Relaxed surfaces of Be2CuAlTe4 (Pmn21)

Miller indices refer to the conventional cell with roughly a = 8.2 Å, b = 7.1 Å, c = 6.8 Å. A slab's termination, or an adsorbate's site, needn't be the most stable one. Unless it was free, the lattice is the bulk crystal's, which may come from another functional.

A (110) slab (4 Al, 8 Be, 4 Cu and 16 Te atoms), relaxed in r2SCAN+rVV10:
32
Lattice="6.7819 0 0 0 10.8449 0 0 0 24.2404" pbc="T T F"
Te 0.758 2.268 7.067
Te 4.341 10.73 7.41
Cu 3.131 2.048 7.815
Be 6.522 0.418 8.124
Te 0.978 6.35 8.452
Al 0.134 3.916 8.96
Te 4.242 3.917 9.084
Be 3.19 6.041 9.212
Al 3.441 10.135 9.746
Te 0.808 9.99 9.845
Be 0.066 7.685 10.288
Te 4.382 7.733 10.322
Te 0.998 3.126 11.304
Be 3.461 3.101 11.284
Cu 0.02 0.782 11.661
Te 4.25 0.828 11.741
Te 0.859 6.922 12.499
Cu 3.411 6.968 12.58
Te 4.389 4.624 12.936
Be 0.07 4.649 12.956
Te 0.991 0.017 13.919
Be 3.457 0.065 13.952
Te 4.199 8.606 14.395
Al 0.05 8.46 14.495
Be 6.581 1.709 15.028
Te 0.851 3.833 15.156
Al 3.525 3.834 15.28
Te 4.369 1.401 15.789
Be 3.131 7.332 16.116
Cu 6.522 5.702 16.426
Te 0.95 7.865 16.83
Te 4.149 5.482 17.173

A (010) slab (4 Al, 8 Be, 4 Cu and 16 Te atoms), relaxed in r2SCAN+rVV10:
32
Lattice="6.7819 0 0 0 8.1927 0 0 0 26.2569" pbc="T T F"
Te 4.284 2.098 7.014
Te 4.284 6.095 7.014
Be 6.453 2.052 7.816
Be 6.453 6.141 7.816
Te 0.833 0 8.238
Al 3.519 0 8.303
Te 0.867 4.096 8.325
Cu 3.458 4.096 8.394
Cu 0.004 0 10.694
Al 0.041 4.096 10.843
Te 4.195 4.096 10.847
Te 4.239 0 10.851
Te 0.986 1.981 12.014
Be 3.453 2.048 11.979
Be 3.453 6.144 11.979
Te 0.986 6.212 12.014
Te 4.377 2.115 14.242
Te 4.377 6.077 14.242
Be 0.062 2.048 14.278
Be 0.062 6.145 14.278
Te 0.804 0 15.409
Al 3.432 0 15.414
Te 0.848 4.096 15.406
Cu 3.395 4.096 15.563
Cu 0.067 0 17.863
Te 4.258 0 17.931
Al 0.128 4.096 17.953
Te 4.224 4.096 18.019
Be 3.062 2.045 18.441
Be 3.062 6.148 18.441
Te 0.893 1.999 19.243
Te 0.893 6.194 19.243

A (100) slab (4 Al, 8 Be, 4 Cu and 16 Te atoms), relaxed in r2SCAN+rVV10 with the first 16 atoms held:
32
Lattice="6.7819 0 0 0 7.1058 0 0 0 28.6493" pbc="T T F"
Te 0.934 2.446 11.226
Be 3.395 2.403 11.278
Be 0.004 4.703 11.279
Te 4.325 4.66 11.331
Al 6.779 1.218 13.327
Te 4.148 1.263 13.327
Te 0.81 5.829 13.327
Cu 3.356 5.936 13.327
Te 4.325 4.66 15.323
Te 0.934 2.446 15.427
Be 3.395 2.403 15.376
Be 0.004 4.703 15.374
Cu 6.747 1.169 17.423
Te 4.201 1.276 17.423
Te 0.757 5.843 17.423
Al 3.388 5.888 17.423
Te 0.923 2.319 6.906
Te 4.352 4.62 7.063
Be 3.095 2.67 7.681
Be 6.622 4.185 7.773
Cu 0.016 1.299 9.084
Al 3.392 5.837 9.181
Te 0.749 5.872 9.243
Te 4.223 1.244 9.256
Te 0.956 2.49 19.425
Be 3.418 2.366 19.496
Te 4.32 4.647 19.525
Be 0.004 4.736 19.492
Al 6.461 0.837 20.916
Cu 3.121 6.318 20.969
Te 4.1 1.422 21.625
Te 0.753 5.75 21.577

A (210) slab (6 Al, 12 Be, 6 Cu and 24 Te atoms), relaxed in r2SCAN+rVV10 with the first 16 atoms held:
48
Lattice="6.7819 0 0 0 16.4039 0 0 0 22.6327" pbc="T T F"
Be 3.395 3.104 10.743
Te 0.81 7.096 10.679
Cu 3.356 7.189 10.732
Be 3.395 11.307 10.741
Te 0.934 11.37 10.718
Te 0.757 15.31 10.686
Al 3.388 15.349 10.708
Te 0.934 3.116 10.808
Te 4.325 5.086 11.824
Cu 6.747 1.013 11.9
Be 0.004 5.098 11.89
Te 4.148 9.296 11.947
Al 6.779 9.257 11.925
Te 4.325 13.236 11.914
Be 0.004 13.299 11.891
Te 4.201 1.106 11.954
Te 0.633 0.889 7.002
Te 0.634 9.097 7.008
Te 0.844 13.369 7.022
Te 0.888 5.181 7.072
Cu 2.989 0.975 7.753
Be 3.01 13.314 7.774
Be 3.093 5.132 7.86
Al 2.959 9.197 7.902
Te 4.305 15.287 8.235
Al 0.069 3.016 8.328
Be 0.083 7.131 8.329
Te 4.358 7.074 8.269
Cu 0.087 11.277 8.293
Be 0.069 15.285 8.275
Te 4.166 3.097 8.42
Te 4.265 11.349 8.421
Te 0.775 5.105 14.213
Te 0.874 13.257 14.212
Be 3.474 1.071 14.304
Al 3.46 5.186 14.305
Cu 3.478 13.329 14.34
Te 0.967 1.128 14.364
Te 0.915 9.319 14.398
Be 3.459 9.321 14.357
Al 6.35 15.409 14.731
Be 6.484 3.07 14.773
Cu 6.38 7.227 14.88
Be 6.401 11.292 14.859
Te 4.279 3.021 15.561
Te 4.024 7.313 15.631
Te 4.235 11.237 15.611
Te 4.025 15.509 15.625
